Relaxed structures from a DFT study of a single Cu adatom on two layers of pseudomorphic Nb on W(110)

They can include metastable forms and reference structures, such as a clean host or a free molecule. Learned potentials proposed many of the starting structures, and made any amorphous part.

A clean slab (Nb32W48), relaxed in r2SCAN+rVV10 with the first 32 atoms held:
80
Lattice="10.9521 0 0 -3.6507 10.3257 0 0 0 24.4" pbc="T T F"
W 0 0 2
W 2.738 0 2
W 5.476 0 2
W 8.214 0 2
W -0.913 2.581 2
W 1.825 2.581 2
W 4.563 2.581 2
W 7.301 2.581 2
W -1.825 5.163 2
W 0.913 5.163 2
W 3.651 5.163 2
W 6.389 5.163 2
W -2.738 7.744 2
W 0 7.744 2
W 2.738 7.744 2
W 5.476 7.744 2
W 0.913 1.291 4.236
W 3.651 1.291 4.236
W 6.389 1.291 4.236
W 9.127 1.291 4.236
W 0 3.872 4.236
W 2.738 3.872 4.236
W 5.476 3.872 4.236
W 8.214 3.872 4.236
W -0.913 6.454 4.236
W 1.825 6.454 4.236
W 4.563 6.454 4.236
W 7.301 6.454 4.236
W -1.825 9.035 4.236
W 0.913 9.035 4.236
W 3.651 9.035 4.236
W 6.389 9.035 4.236
W 0 0 6.457
W 2.738 0 6.457
W 5.476 0 6.457
W 8.214 0 6.457
W -0.913 2.581 6.457
W 1.825 2.581 6.457
W 4.563 2.581 6.457
W 7.301 2.581 6.457
W -1.825 5.163 6.457
W 0.913 5.163 6.457
W 3.651 5.163 6.457
W 6.389 5.163 6.457
W -2.738 7.744 6.457
W 0 7.744 6.457
W 2.738 7.744 6.457
W 5.476 7.744 6.457
Nb 0.913 1.291 8.769
Nb 3.651 1.291 8.769
Nb 6.389 1.291 8.769
Nb 9.127 1.291 8.769
Nb 0 3.872 8.769
Nb 2.738 3.872 8.769
Nb 5.476 3.872 8.769
Nb 8.214 3.872 8.769
Nb -0.913 6.454 8.769
Nb 1.825 6.454 8.769
Nb 4.563 6.454 8.769
Nb 7.301 6.454 8.769
Nb -1.825 9.035 8.769
Nb 0.913 9.035 8.769
Nb 3.651 9.035 8.769
Nb 6.389 9.035 8.769
Nb 0 0 11.177
Nb 2.738 0 11.177
Nb 5.476 0 11.177
Nb 8.214 0 11.177
Nb -0.913 2.581 11.177
Nb 1.825 2.581 11.177
Nb 4.563 2.581 11.177
Nb 7.301 2.581 11.177
Nb -1.825 5.163 11.177
Nb 0.913 5.163 11.177
Nb 3.651 5.163 11.177
Nb 6.389 5.163 11.177
Nb -2.738 7.744 11.177
Nb 0 7.744 11.177
Nb 2.738 7.744 11.177
Nb 5.476 7.744 11.177

A clean slab (Nb32W48), relaxed in PBEsol with the first 32 atoms held:
80
Lattice="10.9275 0 0 -3.6425 10.3025 0 0 0 24.3451" pbc="T T F"
W 0 0 1.995
W 2.732 0 1.995
W 5.464 0 1.995
W 8.196 0 1.995
W -0.911 2.576 1.995
W 1.821 2.576 1.995
W 4.553 2.576 1.995
W 7.285 2.576 1.995
W -1.821 5.151 1.995
W 0.911 5.151 1.995
W 3.642 5.151 1.995
W 6.374 5.151 1.995
W -2.732 7.727 1.995
W 0 7.727 1.995
W 2.732 7.727 1.995
W 5.464 7.727 1.995
W 0.911 1.288 4.226
W 3.643 1.288 4.226
W 6.374 1.288 4.226
W 9.106 1.288 4.226
W 0 3.863 4.226
W 2.732 3.863 4.226
W 5.464 3.863 4.226
W 8.196 3.863 4.226
W -0.911 6.439 4.226
W 1.821 6.439 4.226
W 4.553 6.439 4.226
W 7.285 6.439 4.226
W -1.821 9.015 4.226
W 0.911 9.015 4.226
W 3.643 9.015 4.226
W 6.374 9.015 4.226
W 0 0 6.442
W 2.732 0 6.442
W 5.464 0 6.442
W 8.196 0 6.442
W -0.911 2.576 6.442
W 1.821 2.576 6.442
W 4.553 2.576 6.442
W 7.285 2.576 6.442
W -1.821 5.151 6.442
W 0.911 5.151 6.442
W 3.642 5.151 6.442
W 6.374 5.151 6.442
W -2.732 7.727 6.442
W 0 7.727 6.442
W 2.732 7.727 6.442
W 5.464 7.727 6.442
Nb 0.911 1.288 8.74
Nb 3.643 1.288 8.74
Nb 6.374 1.288 8.74
Nb 9.106 1.288 8.74
Nb 0 3.863 8.74
Nb 2.732 3.863 8.74
Nb 5.464 3.863 8.74
Nb 8.196 3.863 8.74
Nb -0.911 6.439 8.74
Nb 1.821 6.439 8.74
Nb 4.553 6.439 8.74
Nb 7.285 6.439 8.74
Nb -1.821 9.015 8.74
Nb 0.911 9.015 8.74
Nb 3.643 9.015 8.74
Nb 6.374 9.015 8.74
Nb 0 0 11.113
Nb 2.732 0 11.113
Nb 5.464 0 11.113
Nb 8.196 0 11.113
Nb -0.911 2.576 11.113
Nb 1.821 2.576 11.113
Nb 4.553 2.576 11.113
Nb 7.285 2.576 11.113
Nb -1.821 5.151 11.113
Nb 0.911 5.151 11.113
Nb 3.642 5.151 11.113
Nb 6.374 5.151 11.113
Nb -2.732 7.727 11.113
Nb 0 7.727 11.113
Nb 2.732 7.727 11.113
Nb 5.464 7.727 11.113

A clean slab (Nb32W48), relaxed in RPBE with the first 32 atoms held:
80
Lattice="11.0765 0 0 -3.6922 10.443 0 0 0 24.6772" pbc="T T F"
W 0 0 2.023
W 2.769 0 2.023
W 5.538 0 2.023
W 8.307 0 2.023
W -0.923 2.611 2.023
W 1.846 2.611 2.023
W 4.615 2.611 2.023
W 7.384 2.611 2.023
W -1.846 5.222 2.023
W 0.923 5.222 2.023
W 3.692 5.222 2.023
W 6.461 5.222 2.023
W -2.769 7.832 2.023
W 0 7.832 2.023
W 2.769 7.832 2.023
W 5.538 7.832 2.023
W 0.923 1.305 4.284
W 3.692 1.305 4.284
W 6.461 1.305 4.284
W 9.23 1.305 4.284
W 0 3.916 4.284
W 2.769 3.916 4.284
W 5.538 3.916 4.284
W 8.307 3.916 4.284
W -0.923 6.527 4.284
W 1.846 6.527 4.284
W 4.615 6.527 4.284
W 7.384 6.527 4.284
W -1.846 9.138 4.284
W 0.923 9.138 4.284
W 3.692 9.138 4.284
W 6.461 9.138 4.284
W 0 0 6.531
W 2.769 0 6.531
W 5.538 0 6.531
W 8.307 0 6.531
W -0.923 2.611 6.531
W 1.846 2.611 6.531
W 4.615 2.611 6.531
W 7.384 2.611 6.531
W -1.846 5.222 6.531
W 0.923 5.222 6.531
W 3.692 5.222 6.531
W 6.461 5.222 6.531
W -2.769 7.832 6.531
W 0 7.832 6.531
W 2.769 7.832 6.531
W 5.538 7.832 6.531
Nb 0.923 1.305 8.865
Nb 3.692 1.305 8.865
Nb 6.461 1.305 8.865
Nb 9.23 1.305 8.865
Nb 0 3.916 8.865
Nb 2.769 3.916 8.865
Nb 5.538 3.916 8.865
Nb 8.307 3.916 8.865
Nb -0.923 6.527 8.865
Nb 1.846 6.527 8.865
Nb 4.615 6.527 8.865
Nb 7.384 6.527 8.865
Nb -1.846 9.138 8.865
Nb 0.923 9.138 8.865
Nb 3.692 9.138 8.865
Nb 6.461 9.138 8.865
Nb 0 0 11.284
Nb 2.769 0 11.284
Nb 5.538 0 11.284
Nb 8.307 0 11.284
Nb -0.923 2.611 11.284
Nb 1.846 2.611 11.284
Nb 4.615 2.611 11.284
Nb 7.384 2.611 11.284
Nb -1.846 5.222 11.284
Nb 0.923 5.222 11.284
Nb 3.692 5.222 11.284
Nb 6.461 5.222 11.284
Nb -2.769 7.832 11.284
Nb 0 7.832 11.284
Nb 2.769 7.832 11.284
Nb 5.538 7.832 11.284
